Relaxed point defects in Sc5S7 (C2/m)

Each is one defect in a periodic cell, named by the atoms that it adds and removes. Nearby atoms may have rearranged, and its site needn't be the most stable one. Unless it was free, the lattice is the bulk crystal's, which may come from another functional.

One interstitial N atom (NS42Sc30), relaxed in r2SCAN with the lattice free:
73
Lattice="0 -10.7338 0 -12.0375 0 0.0143 8.7482 26.8344 -10.8338" pbc="T T T"
Sc -3.301 16.1 -10.783
Sc 2.739 17.878 -10.823
Sc 8.727 19.668 -10.811
Sc 8.727 23.266 -10.811
Sc 2.739 25.055 -10.823
S -1.486 21.467 -10.45
S -1.53 17.886 -10.252
S 4.492 19.675 -10.254
S 4.492 23.259 -10.254
S -1.53 25.048 -10.252
S 4.492 16.1 -10.249
Sc -0.101 12.537 -8.992
Sc -0.101 19.663 -8.992
Sc 5.834 14.313 -8.782
Sc -0.193 16.1 -8.802
Sc 5.834 17.888 -8.782
Sc 5.857 21.467 -8.798
S 1.708 10.733 -8.538
S -4.381 12.542 -8.48
S 1.674 14.327 -8.51
S -4.354 16.1 -8.469
S 1.674 17.873 -8.51
S -4.381 19.658 -8.48
S -1.551 10.733 -7.71
S 4.629 8.946 -6.964
S 4.629 12.52 -6.964
S 4.639 16.1 -6.969
S -1.346 7.169 -6.943
S -1.346 14.297 -6.943
Sc -3.079 5.366 -6.228
Sc 2.901 7.163 -6.243
Sc -2.966 9.067 -6.212
Sc 2.885 10.733 -6.242
Sc -2.966 12.4 -6.212
Sc 2.901 14.303 -6.243
N -1.616 10.733 -6.026
S -4.725 10.733 -5.458
S -4.636 3.554 -5.41
S 1.373 5.366 -5.353
S -4.636 7.178 -5.41
S 1.309 8.962 -5.414
S 1.309 12.504 -5.414
Sc -6.232 1.802 -4.557
Sc -6.195 5.366 -4.575
Sc -6.232 8.93 -4.557
Sc -0.222 3.58 -4.539
Sc -0.222 7.153 -4.539
Sc -0.292 10.733 -4.468
S -7.96 -0.001 -3.826
S -7.949 3.581 -3.847
S -1.941 5.366 -3.824
S -7.949 7.151 -3.847
S -1.972 1.86 -3.702
S -1.972 8.872 -3.702
S 1.059 -3.554 -2.308
S -4.976 -1.778 -2.299
S 1.079 -0.001 -2.255
S -4.976 1.777 -2.299
S 1.059 3.553 -2.308
S -4.951 5.366 -2.311
Sc -9.146 -5.367 -2.089
Sc -3.118 -3.566 -1.967
Sc -9.131 -1.773 -1.983
Sc -9.131 1.772 -1.983
Sc -3.118 3.564 -1.967
Sc -3.119 -0.001 -1.947
S -7.749 -7.16 -0.6
S -7.749 -3.575 -0.6
S -1.78 -8.951 -0.496
S -1.769 -5.367 -0.535
S -1.78 -1.784 -0.496
S -7.785 -0.001 -0.531
Sc -5.994 -5.367 -0.006
